Relaxed point defects in Ag2HgGeTe3S (Cm)

Each is one defect in a periodic cell, named by the atoms that it adds and removes. Nearby atoms may have rearranged, and its site needn't be the most stable one. Unless it was free, the lattice is the bulk crystal's, which may come from another functional.

One Te vacancy (Ag12Ge6Hg6S6Te17, charge +2), relaxed in r2SCAN+rVV10:
47
Lattice="-4.2709 -8.7653 6.0591 4.2709 -8.7653 -6.0591 8.8581 -4.3827 6.0009" pbc="T T T"
S 4.227 -13.145 -1.713
Te 8.238 -13.205 -1.238
Ag 4.301 -14.979 -0.062
Ag 8.607 -10.755 -0.098
Ag -0.014 -6.902 0.09
Ag 4.303 -11.698 0.214
Ag 4.392 -5.848 0.192
Te 2.031 -15.154 1.545
Te 6.461 -15.471 1.613
Te 2.067 -11.037 1.638
Te 6.411 -10.75 1.605
Te 6.498 -6.778 1.571
Te 2.152 -6.473 1.623
Te 2.002 -2.37 1.581
Te 10.78 -11.048 1.673
Te 11.068 -15.165 1.799
Hg 2.672 -17.519 2.812
Ge 9.918 -13.134 2.813
Hg 5.887 -13.117 3.012
Hg 6.115 -4.403 3.003
Hg 10.427 -17.653 3.07
Hg 10.208 -8.599 3.114
Ge 6.307 -17.531 3.202
Ge 1.777 -13.13 3.196
Ge 6.07 -8.738 3.242
Ge 1.888 -4.412 3.218
Hg 1.808 -8.743 3.272
S -0.158 -13.22 4.309
S 8.512 -13.118 4.461
S 4.509 -17.474 4.58
S 4.259 -8.64 4.551
Te 8.326 -17.606 4.867
Te 3.807 -13.11 4.858
Te -0.463 -8.776 4.935
Te 8.128 -8.841 4.901
Ag 8.793 -6.334 5.785
Ag 8.854 -15.112 5.88
Ag 8.701 -20.151 6.028
Ag -0.055 -11.399 5.978
Ag 4.368 -10.626 6.009
Ag 4.536 -15.477 6.074
Ag 4.595 -6.831 6.269
Te 6.531 -11.164 7.606
Te 2.108 -10.787 7.621
Te 6.682 -15.178 7.682
Ge 6.336 -13.148 9.283
S 4.39 -13.148 10.39

One Te vacancy (Ag12Ge6Hg6S6Te17), loosely relaxed in r2SCAN+rVV10:
47
Lattice="-4.2709 -8.7653 6.0591 4.2709 -8.7653 -6.0591 8.8581 -4.3827 6.0009" pbc="T T T"
S 4.215 -13.126 -1.561
Te 3.892 -8.806 -1.383
Te 8.202 -13.246 -1.218
Ag 4.502 -15.188 -0.273
Ag 8.791 -10.728 -0.173
Ag 4.305 -6.359 -0.149
Ag 4.401 -11.196 0.014
Ag 0.026 -10.682 0.079
Ag 0.128 -2.014 0.172
Te 10.806 -15.207 1.547
Te 6.478 -6.812 1.541
Te 6.591 -10.837 1.62
Te 2.107 -6.376 1.621
Te 6.389 -15.552 1.653
Te 2.145 -11.225 1.67
Te 10.803 -11.107 1.701
Te 2.083 -2.058 2.011
Hg 1.02 -15.858 2.59
Hg 10.534 -17.539 3.041
Hg 1.537 -8.764 2.972
Hg 6.053 -4.471 3.023
Hg 5.992 -13.139 3.079
Ge 10.537 -13.236 3.249
Ge 6.235 -8.791 3.226
Hg 10.538 -8.701 3.227
Ge 1.815 -4.299 3.242
Ge 6.248 -17.612 3.283
Ge 1.713 -13.324 3.259
S 4.307 -8.826 4.335
S 4.335 -17.56 4.377
S 8.641 -13.244 4.421
S -0.087 -13.016 4.59
Te 8.396 -17.579 4.868
Te 3.825 -13.162 4.857
Te -0.533 -8.865 4.896
Te 8.294 -8.795 4.896
Ag 8.543 -20.138 5.916
Ag 4.482 -15.654 5.936
Ag 8.857 -11.324 5.966
Ag 4.523 -10.612 6.002
Ag 4.352 -7.019 6.031
Ag -0.097 -11.261 6.378
Te 6.572 -15.226 7.655
Te 6.611 -11.17 7.674
Te 2.284 -10.852 7.68
Ge 6.251 -13.202 9.272
S 4.404 -13.338 10.514

One Te vacancy (Ag12Ge6Hg6S6Te17, charge -2), relaxed in r2SCAN+rVV10:
47
Lattice="-4.2709 -8.7653 6.0591 4.2709 -8.7653 -6.0591 8.8581 -4.3827 6.0009" pbc="T T T"
Hg 1.886 -4.353 -2.643
Te 4.011 -8.682 -1.547
S 4.193 -13.143 -1.402
Te 8.151 -13.185 -1.177
Ag 4.227 -15.252 -0.076
Ag 4.293 -10.96 -0.076
Ag 4.269 -6.4 -0.072
Ag 8.79 -10.653 -0.045
Ag 0.097 -10.522 0.111
Ag 0.089 -1.952 0.192
Hg 1.949 -16.082 1.533
Te 10.773 -15.165 1.579
Te 6.501 -10.824 1.62
Te 6.47 -6.801 1.584
Te 6.34 -15.535 1.661
Te 2.156 -11.402 1.657
Te 10.907 -11.052 1.657
Te 2.08 -6.435 1.667
Te 1.949 -2.079 2.156
Hg 1.585 -8.952 2.811
Hg 5.961 -4.442 3.003
Hg 5.91 -13.12 3.111
Hg 10.65 -17.486 3.156
Ge 10.607 -13.131 3.249
Ge 6.248 -17.585 3.312
Ge 1.518 -13.6 3.26
Ge 6.242 -8.796 3.262
Ge 1.741 -4.373 3.299
S 4.329 -17.564 4.391
S 8.668 -13.176 4.38
S 4.335 -8.809 4.405
S -0.153 -12.984 4.775
Te -0.447 -8.913 4.786
Te 8.393 -17.489 4.894
Te 3.768 -13.224 4.859
Te 8.349 -8.784 4.87
Ag 8.55 -20.094 5.754
Ag 4.484 -15.679 5.988
Ag 8.778 -11.321 6.034
Ag 4.443 -10.737 5.956
Ag 4.326 -6.95 6.049
Ag -0.252 -11.171 6.495
Te 6.604 -15.247 7.651
Te 6.537 -11.121 7.713
Te 2.212 -10.812 7.69
Ge 6.279 -13.218 9.253
S 4.402 -13.359 10.45

One Te vacancy (Ag12Ge6Hg6S6Te17, charge -1, atomic moments summing to 0.7 μB), loosely relaxed in r2SCAN+rVV10:
47
Lattice="-4.2709 -8.7653 6.0591 4.2709 -8.7653 -6.0591 8.8581 -4.3827 6.0009" pbc="T T T"
S 4.175 -13.164 -1.451
Te 3.963 -8.75 -1.484
Te 8.15 -13.208 -1.174
Ag 4.273 -15.241 -0.096
Ag 4.338 -11.06 -0.052
Ag 8.823 -10.689 -0.066
Ag 4.28 -6.407 -0.1
Ag 0.045 -10.61 0.083
Ag 0.075 -1.978 0.192
Te 10.771 -15.178 1.583
Te 6.532 -10.83 1.617
Te 6.465 -6.813 1.576
Hg 1.896 -15.84 1.654
Te 6.341 -15.542 1.66
Te 2.146 -11.268 1.669
Te 10.91 -11.091 1.679
Te 2.088 -6.387 1.654
Te 2 -2.092 2.072
Hg 1.524 -8.833 2.905
Hg 5.959 -4.458 3.014
Hg 10.593 -17.501 3.101
Hg 5.986 -13.128 3.115
Hg 10.602 -8.767 3.25
Ge 6.229 -17.589 3.309
Ge 1.661 -13.395 3.271
Ge 10.589 -13.168 3.264
Ge 6.232 -8.804 3.259
Ge 1.748 -4.342 3.301
S 4.322 -17.569 4.408
S 8.659 -13.195 4.409
S 4.31 -8.826 4.383
S -0.126 -13.051 4.657
Te 8.387 -17.528 4.867
Te 3.832 -13.174 4.88
Te -0.522 -8.917 4.867
Te 8.32 -8.788 4.888
Ag 8.558 -20.109 5.772
Ag 4.479 -15.663 5.979
Ag 8.812 -11.311 6.016
Ag 4.48 -10.657 6.025
Ag 4.331 -6.984 6.042
Ag -0.188 -11.279 6.422
Te 6.59 -15.253 7.669
Te 6.576 -11.143 7.721
Te 2.224 -10.826 7.695
Ge 6.244 -13.222 9.267
S 4.375 -13.368 10.466

One S vacancy (Ag16Ge8Hg8S7Te24), relaxed in r2SCAN+rVV10:
63
Lattice="-8.7527 -8.7653 0.0388 8.7527 -8.7653 -0.0388 -26.0472 0 12.1958" pbc="T T T"
Ag -4.255 -11.215 0.094
Ag -0.075 -10.587 0.074
Ag -0.075 -6.944 0.074
Ag -4.255 -6.315 0.094
Te -2.285 -15.515 1.679
Te 2.1 -11.152 1.682
Te -6.632 -11.093 1.7
Te -6.632 -6.438 1.7
Te 2.1 -6.378 1.682
Te -2.285 -2.015 1.679
Te -2.283 -10.637 1.895
Te -2.283 -6.894 1.895
Hg -2.725 -13.129 3.027
Hg -7.443 -8.765 2.98
Hg -2.725 -4.402 3.027
Hg 1.558 -8.765 3.068
Ge -6.984 -13.112 3.344
Ge -6.984 -4.419 3.344
Ge -11.428 -8.765 3.352
Ge -2.847 -8.765 3.784
S -8.85 -13.127 4.533
S -8.85 -4.404 4.533
S -13.284 -8.765 4.564
Te -13.609 -13.363 4.949
Te -13.609 -4.167 4.949
Te -17.972 -8.765 5.05
Te -9.351 -8.765 4.976
Ag -13.036 -16.119 5.69
Ag -13.036 -1.412 5.69
Ag -13.02 -10.814 5.99
Ag -13.02 -6.717 5.99
Ag -8.595 -11.236 6.134
Ag -8.595 -6.295 6.134
Ag -17.416 -11.27 6.186
Ag -17.416 -6.26 6.186
Te -15.146 -15.533 7.705
Te -19.777 -11.144 7.694
Te -10.912 -11.119 7.739
Te -19.777 -6.387 7.694
Te -10.912 -6.412 7.739
Te -15.146 -1.998 7.705
Te -15.245 -10.805 7.779
Te -15.245 -6.725 7.779
Hg -20.1 -8.765 9.149
Hg -11.467 -8.765 9.144
Hg -15.748 -13.176 9.18
Hg -15.748 -4.355 9.18
Ge -20.017 -13.141 9.384
Ge -24.323 -8.765 9.385
Ge -15.62 -8.765 9.386
Ge -20.017 -4.389 9.384
S -21.856 -13.204 10.634
S -26.218 -8.765 10.555
S -17.512 -8.765 10.564
S -21.856 -4.327 10.634
Te -26.657 -13.084 11.025
Te -22.244 -8.765 11.004
Te -26.657 -4.446 11.025
Te -31.048 -8.765 11.097
Ag -26.061 -15.571 12.151
Ag -21.708 -11.248 12.158
Ag -21.708 -6.283 12.158
Ag -26.061 -1.959 12.151

Ga in place of one Ge atom (Ag12GaGe5Hg6S6Te18, charge -1), loosely relaxed in r2SCAN+rVV10:
48
Lattice="-4.2709 -8.7653 6.0591 4.2709 -8.7653 -6.0591 8.8581 -4.3827 6.0009" pbc="T T T"
Hg 6.072 -8.763 -2.851
S 4.163 -13.125 -1.643
Te 8.147 -13.161 -1.206
Te 3.802 -8.771 -1.168
Ag 4.35 -14.996 -0.041
Ag 4.361 -11.268 -0.014
Ag 8.74 -10.695 -0.044
Ag 4.373 -6.275 -0.022
Te 6.452 -15.525 1.611
Te 2.107 -15.186 1.645
Te 10.879 -15.184 1.585
Te 10.878 -11.124 1.599
Te 6.491 -10.802 1.638
Te 6.491 -6.73 1.648
Te 2.113 -6.414 1.64
Te 2.108 -2.346 1.638
Te 2.107 -11.117 1.658
Hg 10.327 -17.523 3.038
Hg 5.964 -13.197 2.994
Hg 10.371 -8.766 3.007
Hg 5.964 -4.325 2.995
Hg 1.635 -8.763 3.102
Ge 10.57 -13.159 3.21
Ge 6.15 -8.769 3.24
Ga 6.108 -17.534 3.252
Ge 1.786 -13.162 3.258
Ge 1.789 -4.373 3.25
S -0.109 -13.167 4.43
S 8.681 -13.15 4.386
S 4.23 -17.536 4.502
S 4.281 -8.764 4.45
Te 8.244 -17.531 4.843
Te 8.259 -8.763 4.842
Te 3.878 -13.136 4.857
Te -0.507 -8.758 4.905
Ag 8.853 -20.01 5.966
Ag 4.457 -15.61 6.014
Ag 8.859 -15.048 5.966
Ag 0.083 -11.283 6.017
Ag 8.854 -11.269 5.98
Ag 4.46 -10.652 6.041
Ag 4.442 -6.879 6.047
Ag 8.858 -6.253 5.971
Te 6.605 -15.175 7.646
Te 6.609 -11.111 7.66
Te 2.195 -10.77 7.663
Ge 6.281 -13.146 9.265
S 4.393 -13.139 10.441

Ga in place of one Ge atom (Ag12GaGe5Hg6S6Te18, charge +1), relaxed in r2SCAN+rVV10:
48
Lattice="-4.2709 -8.7653 6.0591 4.2709 -8.7653 -6.0591 8.8581 -4.3827 6.0009" pbc="T T T"
Hg 5.479 -8.794 -3.276
S 4.219 -13.337 -1.8
Te 3.881 -9.068 -1.044
Ag 3.958 -15.214 -0.12
Ag 0.169 -6.806 -0.135
Ag 4.108 -11.709 -0.01
Ag 4.634 -6.594 0.033
Ag 0.166 -10.557 0.326
Ag 8.495 -11.615 0.53
Ag -0.031 -2.231 0.686
Te 1.609 -15.186 1.365
Te 6.228 -15.159 1.428
Te 10.589 -15.073 1.452
Te 6.281 -10.658 1.584
Te 2.278 -6.457 1.558
Te 6.773 -6.571 1.705
Te 2.422 -2.336 1.763
Te 2.26 -11.121 1.92
Te 10.651 -11.047 2.193
Hg 5.839 -3.852 2.706
Ga 6.7 -17.28 2.799
Ge 1.81 -13.281 3.241
Hg 6.287 -12.914 3.21
Hg 1.52 -8.555 3.167
Ge 6.43 -8.627 3.244
Ge 1.897 -4.474 3.215
Ge 10.635 -13.314 3.397
Hg -2.224 -12.707 3.454
S 4.947 -17.779 4.213
S 4.541 -9.016 4.356
Te 8.734 -17.137 4.499
S 8.708 -13.248 4.53
Te 3.942 -13.67 4.716
S 0.057 -13.301 4.653
Te 4.049 -4.776 4.671
Te -0.629 -8.939 4.792
Te 8.525 -8.664 4.865
S 5.922 -19.402 4.978
Ag 4.935 -11.223 5.515
Ag 3.989 -7.309 5.95
Ag 4.573 -16.119 6.015
Ag 0.367 -11.238 6.026
Ag 8.036 -19.076 6.223
Te 2.699 -10.607 7.269
Te 6.787 -11.366 7.53
Te 6.601 -15.107 7.578
Hg 6.465 -8.917 8.649
Ge 5.881 -13.16 9.356

Ga in place of one Ge atom (Ag12GaGe5Hg6S6Te18, atomic moments summing to 0.7 μB), relaxed in r2SCAN+rVV10:
48
Lattice="-4.2709 -8.7653 6.0591 4.2709 -8.7653 -6.0591 8.8581 -4.3827 6.0009" pbc="T T T"
Hg 5.49 -8.872 -3.148
S 4.193 -13.108 -1.765
Te 3.673 -8.944 -1.105
Ag 4.116 -6.38 -0.18
Ag 4.302 -14.91 -0.09
Ag 4.219 -11.477 0.048
Ag -0.028 -10.627 0.056
Ag 8.599 -11.285 0.396
Ag -0.043 -1.907 0.676
Te 10.523 -14.868 1.354
Te 6.24 -6.826 1.517
Te 2.069 -15.318 1.608
Te 6.331 -10.765 1.645
Te 2.029 -6.46 1.617
Te 6.284 -15.562 1.709
Te 2.085 -11.189 1.745
Te 2.389 -2.332 1.689
Te 10.829 -10.923 1.938
Hg 5.846 -4.237 2.552
Ga 6.849 -17.767 2.981
Hg 6.479 -13.152 3.019
Hg 1.774 -8.78 3.224
Hg 10.369 -8.453 3.153
Ge 1.856 -4.425 3.205
Ge 1.849 -13.273 3.262
Ge 10.49 -13.093 3.291
Ge 6.172 -8.727 3.286
S -0.04 -13.215 4.415
S 4.319 -9.053 4.458
S 7.031 -20.34 4.556
S 5.597 -18.845 4.563
Te 8.9 -17.347 4.607
Te 4.063 -13.606 4.599
S 8.653 -13.054 4.562
Te 3.942 -4.636 4.688
Te -0.462 -8.612 4.834
Te 8.217 -8.45 4.916
Ag 4.723 -11.212 5.72
Ag 0.061 -11.132 5.682
Ag 8.772 -10.963 5.901
Ag 3.957 -7.141 5.921
Ag 8.713 -19.672 6.151
Ag 4.452 -15.252 6.731
Te 2.373 -10.799 7.135
Te 6.616 -11.163 7.643
Te 6.774 -14.915 7.905
Hg 6.548 -8.609 8.634
Ge 5.99 -12.914 9.613

One interstitial H atom (Ag12Ge6HHg6S6Te18, charge +1), loosely relaxed in r2SCAN+rVV10:
49
Lattice="-4.2709 -8.7653 6.0591 4.2709 -8.7653 -6.0591 8.8581 -4.3827 6.0009" pbc="T T T"
Hg 5.33 -8.836 -3.275
S 4.219 -13.115 -1.585
Te 8.19 -13.164 -1.254
Te 3.576 -8.73 -1.169
Ag 4.443 -15.039 -0.061
Ag 8.666 -10.737 -0.094
Ag 4.288 -11.189 -0.041
Ag 4.32 -6.27 -0.032
Ag -0.007 -1.798 0.102
Ag 0.053 -15.791 0.249
Te 6.568 -15.426 1.63
Te 10.806 -15.15 1.596
Te 2.051 -11.156 1.608
Te 10.789 -11.081 1.612
Te 6.446 -10.748 1.566
Te 6.458 -6.74 1.579
Te 2.078 -6.408 1.618
Te 2.196 -2.338 1.651
Te 2.261 -15.259 1.757
Hg 1.652 -8.79 3.045
Hg 10.601 -17.523 3.066
Hg 6.055 -13.061 3.091
Hg 10.3 -8.744 3.081
Hg 6.142 -4.401 3.073
Ge 6.491 -17.513 3.161
Ge 10.377 -13.123 3.203
Ge 6.166 -8.748 3.221
Ge 1.803 -4.381 3.228
Ge 1.798 -13.169 3.256
H 3.725 -17.264 3.645
S -0.099 -13.191 4.41
S 8.529 -13.111 4.444
S 4.252 -8.756 4.359
S 4.675 -17.393 4.628
Te 3.898 -13.024 4.848
Te 8.437 -17.647 4.882
Te -0.471 -8.724 4.886
Te 8.201 -8.692 4.902
Ag 8.797 -15.092 5.892
Ag 0.084 -11.243 5.883
Ag 4.477 -6.897 5.942
Ag 8.793 -11.203 5.99
Ag 4.441 -10.524 6.059
Ag 4.514 -15.356 6.151
Te 2.169 -10.797 7.635
Te 6.565 -11.124 7.656
Te 6.683 -15.185 7.754
Ge 6.278 -13.125 9.303
S 4.391 -13.112 10.501

One interstitial H atom (Ag12Ge6HHg6S6Te18, charge -1), loosely relaxed in r2SCAN+rVV10:
49
Lattice="-4.2709 -8.7653 6.0591 4.2709 -8.7653 -6.0591 8.8581 -4.3827 6.0009" pbc="T T T"
Hg 6.001 -8.692 -2.785
S 4.096 -13.18 -1.559
Te 3.715 -8.747 -1.158
Te 8.066 -13.132 -1.142
H 1.757 -4.454 -0.223
Ag 4.315 -15.087 0.005
Ag 4.293 -11.255 -0.009
Ag 8.557 -10.655 0.032
Ag 4.225 -6.209 -0.038
Ag 0.085 -7.136 0.116
Te 10.845 -11.194 1.44
Te 10.858 -15.222 1.526
Te 6.445 -15.5 1.665
Te 2.051 -15.179 1.664
Te 2.024 -11.078 1.656
Te 6.349 -10.635 1.687
Te 6.278 -6.858 1.681
Te 2.053 -2.293 1.804
Te 2.123 -6.542 1.861
Hg 10.621 -8.763 2.793
Hg 5.898 -13.044 2.915
Hg 10.407 -17.543 3.031
Hg 5.827 -4.472 2.963
Ge 10.563 -13.162 3.138
Ge 1.779 -13.119 3.237
Ge 6.117 -17.522 3.282
Ge 1.717 -4.417 3.31
Hg 1.669 -8.885 3.426
Ge 6.151 -8.754 3.675
S 8.654 -13.129 4.272
S -0.111 -13.099 4.416
S 4.269 -17.49 4.538
S 4.027 -8.813 4.544
Te 8.257 -17.521 4.842
Te 3.843 -13.15 4.843
Te -0.641 -8.824 4.978
Te 9.056 -8.813 5.086
Ag 8.86 -20.064 5.923
Ag 8.847 -14.975 5.889
Ag 4.389 -6.868 6.011
Ag 8.848 -6.117 5.997
Ag 4.411 -10.695 6.073
Ag 4.247 -15.589 6.157
Ag 0.003 -11.337 6.158
Te 6.572 -15.099 7.51
Te 6.614 -11.119 7.621
Te 2.163 -10.804 7.741
Ge 6.255 -13.158 9.234
S 4.336 -13.131 10.345

One interstitial B atom (Ag12BGe6Hg6S6Te18, charge +3), loosely relaxed in r2SCAN+rVV10:
49
Lattice="-4.2709 -8.7653 6.0591 4.2709 -8.7653 -6.0591 8.8581 -4.3827 6.0009" pbc="T T T"
Hg 6.144 -8.664 -2.803
S 4.089 -12.902 -1.481
Te 7.971 -13.351 -1.197
Te 3.949 -8.767 -1.079
Ag 8.629 -10.893 -0.215
Ag 3.856 -6.219 -0.028
Ag 0.132 -10.774 0.146
Ag 0.341 -1.345 0.115
Ag 4.215 -14.737 0.151
Ag 4.725 -11.196 0.275
B -0.407 -5.978 0.608
Te 11.094 -15.172 1.422
Te 10.763 -11.226 1.552
Te 1.564 -6.337 1.573
Te 6.387 -15.572 1.655
Te 1.945 -15.125 1.688
Te 2.285 -11.112 1.734
Te 6.119 -6.838 1.664
Te 2.27 -2.247 1.745
Te 6.809 -10.832 2.038
Hg -1.922 -13.182 2.77
Hg 5.721 -4.379 2.947
Hg 5.721 -13.266 3.014
Hg 10.401 -17.179 3.214
Ge 10.806 -13.279 3.211
Hg 1.561 -8.919 3.204
Ge 1.813 -13.124 3.348
Ge 1.629 -4.24 3.294
Ge 6.187 -17.555 3.351
Ge 6.035 -8.726 3.461
S 8.864 -13.62 4.225
Ag 8.382 -11.301 4.547
S 4.332 -17.538 4.597
S -0.056 -12.988 4.598
S 4.134 -8.717 4.573
Te 8.31 -17.625 4.922
Te 3.819 -13.278 5.014
Te -0.435 -8.544 5.029
Te 8.356 -8.682 5.12
Ag 4.447 -10.767 5.899
Ag 8.738 -20.226 5.962
Ag 0.259 -11.034 6.112
Ag 4.208 -15.756 6.321
Ag 4.476 -6.934 6.273
Te 6.593 -15.127 7.533
Te 6.59 -10.917 7.642
Te 2.356 -10.841 7.831
Ge 6.507 -13.166 9.269
S 4.504 -13.153 10.205

One interstitial B atom (Ag12BGe6Hg6S6Te18, charge +1), loosely relaxed in r2SCAN+rVV10:
49
Lattice="-4.2709 -8.7653 6.0591 4.2709 -8.7653 -6.0591 8.8581 -4.3827 6.0009" pbc="T T T"
Hg 6.044 -8.922 -2.912
Hg 1.416 -14.025 -1.946
S 4.549 -13.223 -1.787
Te 8.446 -13.111 -1.23
Te 3.835 -8.844 -1.203
Ag 4.388 -6.274 -0.215
Ag 8.665 -10.546 -0.059
Ag 4.277 -11.357 -0.003
Ag 4.426 -14.517 0.468
Te 2.095 -6.416 1.336
Te 1.998 -11.226 1.52
Te 6.466 -6.675 1.509
Te 1.939 -2.434 1.519
Te 10.787 -11.317 1.551
Te 6.442 -10.823 1.595
Te 6.65 -15.408 1.684
Te 2.078 -15.244 1.657
Te 10.82 -15.588 2.058
Hg 2.058 -8.785 2.788
Hg 10.261 -8.932 2.895
Hg 6.35 -4.318 3.023
Ge 6.163 -8.71 3.102
Ge 2.282 -4.514 3.066
Ge 5.991 -17.47 3.165
Ge 10.55 -13.316 3.224
Ge 1.836 -13.198 3.245
Hg 6.195 -13.102 3.245
S -0.118 -13.138 4.292
S 4.283 -8.501 4.316
S 4.149 -17.407 4.441
B -0.792 -5.924 4.354
S 8.721 -13.062 4.505
Te -0.375 -8.106 4.452
Te 8.195 -8.719 4.745
Te 3.902 -13.077 4.87
Te 7.837 -17.614 4.992
Ag 4.112 -10.46 5.723
Ag 8.758 -15.137 5.783
Ag 8.797 -20.142 6.074
Ag 4.539 -15.57 6.091
Ag 8.525 -11.125 6.107
Ag 4.768 -6.791 6.102
Ag 8.361 -6.263 6.117
Ag -0.017 -11.657 6.2
Te 6.165 -11.136 7.467
Te 2.073 -10.705 7.59
Te 6.692 -15.261 7.719
Ge 6.185 -13.13 9.099
S 4.418 -13.199 10.489

One interstitial B atom (Ag12BGe6Hg6S6Te18, charge +2, atomic moments summing to 0.7 μB), relaxed in r2SCAN+rVV10:
49
Lattice="-4.2709 -8.7653 6.0591 4.2709 -8.7653 -6.0591 8.8581 -4.3827 6.0009" pbc="T T T"
Hg 6.081 -8.687 -2.862
S 4.182 -12.777 -1.43
Ag 1.03 -6.426 -1.334
Te 8.134 -13.163 -1.173
Te 3.85 -8.72 -1.148
Ag 8.75 -10.687 -0.072
Ag 0.064 -1.658 0.003
Ag 4.214 -14.659 0.138
Ag 3.556 -6.295 0.153
Ag 4.466 -11.042 0.335
Te 10.86 -15.1 1.402
Te 6.357 -15.469 1.64
Te 1.939 -15.145 1.64
Te 10.857 -11.201 1.593
Te 2.007 -11.149 1.644
Te 6.004 -6.835 1.678
Te 2.156 -2.218 1.676
Te 1.221 -6.236 1.771
Te 6.647 -10.76 1.851
Hg 6.005 -4.393 3.039
Hg -1.847 -13.252 3.118
Ge 10.665 -13.301 3.193
Hg 6.173 -13.163 3.201
Ge 6.296 -17.493 3.279
Ge 1.869 -13.173 3.314
Hg 1.578 -9.138 3.422
Ge 6.023 -8.799 3.448
Ge 1.733 -4.166 3.366
S 4.422 -17.5 4.509
Te 8.653 -17.468 4.49
S 8.837 -13.147 4.472
S 4.089 -8.785 4.567
S 0.113 -13.072 4.764
Te 3.913 -13.186 4.905
Te -0.572 -8.465 4.938
Te 8.129 -8.772 5.234
Ag 8.722 -19.924 5.805
Ag 8.616 -15.131 6.038
Ag 0.117 -10.923 6.05
Ag 4.456 -10.653 6.133
Ag 4.314 -6.872 6.112
Ag 4.022 -15.668 6.176
Te 6.782 -11.894 6.846
B 7.917 -9.998 7.207
Te 6.36 -15.419 7.668
Te 2.248 -10.784 7.746
Hg 6.635 -8.992 8.751
Ge 6.379 -13.239 9.144
S 4.459 -13.107 10.29

One interstitial Al atom (Ag12AlGe6Hg6S6Te18, charge +3), relaxed in r2SCAN+rVV10:
49
Lattice="-4.2709 -8.7653 6.0591 4.2709 -8.7653 -6.0591 8.8581 -4.3827 6.0009" pbc="T T T"
Hg 5.89 -8.693 -2.877
S 4.382 -13.161 -1.896
Te 8.314 -13.1 -1.126
Te 3.758 -8.912 -1.125
Ag 4.359 -6.378 -0.256
Ag 0.147 -2.094 -0.086
Ag 4.383 -14.858 0.037
Ag 8.695 -10.565 0.015
Ag -0.061 -15.791 0.129
Ag 4.228 -11.476 0.07
Te 1.919 -11.23 1.523
Te 2.114 -15.185 1.595
Te 11.016 -15.13 1.649
Te 6.409 -10.797 1.588
Te 1.999 -6.484 1.641
Te 2.253 -2.218 1.589
Te 6.472 -15.458 1.674
Te 10.807 -11.097 1.658
Te 6.3 -6.676 1.65
Hg 10.347 -8.72 3.049
Hg 6.025 -13.086 3.122
Hg 2.376 -9.074 3.086
Al -0.21 -6.42 3.144
Ge 2.179 -4.279 3.145
Hg 6.214 -4.307 3.146
Ge 5.971 -17.503 3.225
Hg 9.765 -16.87 3.232
Ge 1.803 -13.188 3.242
Ge 6.175 -8.753 3.195
Ge 10.536 -13.102 3.27
S 4.113 -17.511 4.449
S 8.624 -13.162 4.418
S -0.119 -13.142 4.378
Te -0.346 -8.616 4.645
S 4.382 -8.646 4.584
Te 8.215 -8.855 4.843
Te 3.877 -13.263 4.881
Te 7.928 -17.699 4.993
Ag 8.647 -15.139 5.847
Ag 4.295 -10.764 5.806
Ag 0.213 -11.462 6.078
Ag 8.477 -11.336 6.088
Ag 4.298 -15.774 6.184
Ag 4.513 -6.77 6.215
Te 6.504 -15.159 7.631
Te 2.244 -10.748 7.69
Te 6.329 -10.947 7.917
Ge 6.19 -13.198 9.293
S 4.375 -13.241 10.574

One interstitial Al atom (Ag12AlGe6Hg6S6Te18, charge +1), relaxed in r2SCAN+rVV10:
49
Lattice="-4.2709 -8.7653 6.0591 4.2709 -8.7653 -6.0591 8.8581 -4.3827 6.0009" pbc="T T T"
Hg 5.734 -8.851 -2.897
Hg 2.382 -12.545 -2.751
S 4.466 -13.066 -1.477
Te 8.115 -13.27 -1.159
Te 3.578 -8.729 -1.226
Ag 8.598 -10.75 -0.081
Ag 0.076 -10.383 -0.066
Ag 0.102 -15.598 -0.02
Ag 4.428 -11.059 0.045
Ag 0.05 -1.415 0.028
Ag 4.406 -14.987 0.065
Ag 4.168 -6.281 0.061
Te 10.826 -15.006 1.335
Te 10.862 -11.037 1.396
Te 2.09 -11.195 1.583
Te 6.365 -6.879 1.574
Te 1.886 -6.475 1.602
Te 2.184 -2.319 1.552
Te 2.161 -15.297 1.712
Te 6.301 -15.813 1.84
Te 6.502 -10.907 1.777
Hg 5.721 -4.589 2.891
Hg 5.839 -13.36 2.953
Ge 10.497 -13.054 3.038
Hg 10.451 -8.81 3.041
Hg 2.029 -8.872 3.109
Ge 1.926 -4.384 3.149
Ge 1.726 -13.225 3.212
Ge 6.172 -8.832 3.31
Ge 5.834 -17.574 3.983
S 8.591 -13.111 4.195
S -0.15 -13.234 4.429
S 3.649 -17.583 4.606
Te 8.906 -17.535 4.563
S 4.301 -8.819 4.565
Te -0.289 -8.669 4.781
Te 8.322 -8.472 4.82
Te 3.766 -13.21 4.864
Ag 8.815 -11.09 5.591
Ag 0.026 -11.191 5.767
Ag 4.382 -15.686 6.022
Ag 4.221 -10.797 6.092
Ag 4.191 -6.981 6.223
Te 6.668 -15.321 7.426
Te 6.611 -11 7.594
Te 2.002 -10.793 7.97
Ge 6.669 -13.228 8.983
Al 4.391 -10.869 9.1
S 4.638 -12.989 10.055
